Relaxed point defects in NaTh2Ag3O6 (C2/m)

Each is one defect in a periodic cell, named by the atoms that it adds and removes. Nearby atoms may have rearranged, and its site needn't be the most stable one. Unless it was free, the lattice is the bulk crystal's, which may come from another functional.

One O vacancy (Ag15Na5O29Th10), relaxed in r2SCAN:
59
Lattice="-8.5331 0 6.2616 0 11.0748 0 -7.4484 -16.6122 -6.2398" pbc="T T T"
Na -7.467 -5.551 -6.205
O -8.623 -14.656 -5.183
O -8.394 -11.075 -5.16
O -8.607 -7.549 -5.174
Ag -5.485 -2.234 -3.465
Ag -8.467 -11.074 -3.105
Ag -11.658 -9.079 -3.113
Ag -5.347 -9.124 -3.119
Ag -8.537 -7.548 -3.122
Ag -5.359 -5.329 -3.125
Ag -8.309 -3.506 -3.13
O -11.605 -9.094 -1.063
O -8.439 -7.511 -1.067
O -11.898 -5.525 -1.078
O -5.502 -5.513 -1.062
O -2.027 -3.586 -1.107
O -8.431 -3.529 -1.065
O -5.238 -2.045 -1.085
O -8.669 0.022 -1.063
O -2.313 0.016 -1.099
O -5.269 1.993 -1.067
O -2.053 3.557 -1.056
O -11.749 -13.035 -0.984
Th -3.221 -1.867 -0.07
Na -12.723 -10.985 -0.039
Th -9.557 -9.214 0.042
Th -12.781 -7.406 0.003
Na -9.552 -5.529 0.014
Th -6.381 -3.658 0.028
Th -9.59 -1.832 -0.018
Na -6.382 -0.024 -0.046
Th -3.235 1.82 0.014
Th -6.387 3.728 0.017
Na -3.22 5.552 0.015
Th -0.005 7.374 -0.002
Th -12.741 -3.756 0.062
Th -0.084 3.691 0.058
O -13.931 -9.091 1.089
O -10.741 -7.513 1.102
O -13.672 -5.572 1.077
O -10.696 -3.593 1.052
O -7.572 -1.944 1.089
O -10.473 0.004 1.081
O -4.111 -0.032 1.073
O -4.354 3.529 1.131
O -4.309 7.515 1.087
O -7.267 -5.528 1.151
O -7.538 2.049 1.151
Ag -10.693 -3.567 3.109
Ag -7.478 -1.966 3.13
Ag -10.685 0.004 3.12
Ag -4.296 -0.039 3.112
Ag -7.409 2.117 3.205
Ag -10.644 3.553 3.151
Ag -4.391 3.565 3.189
Ag -7.404 5.452 3.204
O -7.39 9.072 5.173
O -7.332 2.087 5.277
O -7.577 5.452 5.27
